Relaxed surfaces of Ti3GeC2 (P63/mmc)

Miller indices refer to the conventional cell with roughly a = 3.1 Å, c = 17.7 Å. A slab's termination, or an adsorbate's site, needn't be the most stable one. Unless it was free, the lattice is the bulk crystal's, which may come from another functional.

A (0001) slab with Ge beyond the crystal's formula (C4Ge3Ti6), relaxed in PBEsol:
13
Lattice="3.0643 0 0 -1.5322 2.6538 0 0 0 32.4064" pbc="T T F"
Ge 0 0 7.186
Ti 0 1.769 9.427
C 1.532 0.885 10.504
Ti 0 0 11.777
C 0 1.769 13.046
Ti 1.532 0.885 14.125
Ge 0 0 16.203
Ti 1.532 0.885 18.281
C 0 1.769 19.36
Ti 0 0 20.63
C 1.532 0.885 21.902
Ti 0 1.769 22.979
Ge 0 0 25.221

A (0001) slab with Ge4Ti2 beyond the crystal's formula (C8Ge8Ti14), relaxed in PBEsol:
30
Lattice="3.0644 0 0 0 5.3076 0 0 0 41.2596" pbc="T T F"
Ge 1.43 0.874 9.604
Ge 2.962 3.177 9.657
Ti 2.962 5.133 11.809
Ti 1.43 2.473 11.893
C 2.962 1.582 13.005
C 1.43 4.255 12.973
Ti 1.43 0.697 14.13
Ti 2.962 3.37 14.135
Ge 1.43 2.477 16.202
Ge 2.962 5.128 16.206
Ti 1.43 0.708 18.279
Ti 2.962 3.362 18.279
C 2.962 1.592 19.361
C 1.43 4.246 19.361
Ti 1.43 2.477 20.63
Ti 2.962 5.131 20.63
C 1.43 0.708 21.898
C 2.962 3.362 21.898
Ti 2.962 1.592 22.981
Ti 1.43 4.246 22.98
Ge 1.43 2.477 25.058
Ge 2.962 5.133 25.054
Ti 2.962 1.583 27.125
Ti 1.43 4.256 27.129
C 1.43 0.699 28.287
C 2.962 3.372 28.254
Ti 1.43 2.481 29.367
Ti 2.962 5.128 29.45
Ge 2.962 1.776 31.603
Ge 1.43 4.08 31.655

A (0001) slab with C2Ti3 beyond the crystal's formula (C6Ge2Ti9), relaxed in PBEsol:
17
Lattice="3.0643 0 0 -1.5322 2.6538 0 0 0 37.1031" pbc="T T F"
Ti 0 1.769 7.381
C 1.532 0.885 8.393
Ti 0 0 9.708
C 0 1.769 10.962
Ti 1.532 0.885 12.038
Ge 0 0 14.128
Ti 1.532 0.885 16.2
C 0 1.769 17.284
Ti 0 0 18.552
C 1.532 0.885 19.819
Ti 0 1.769 20.904
Ge 0 0 22.975
Ti 0 1.769 25.065
C 1.532 0.885 26.141
Ti 0 0 27.395
C 0 1.769 28.71
Ti 1.532 0.885 29.722
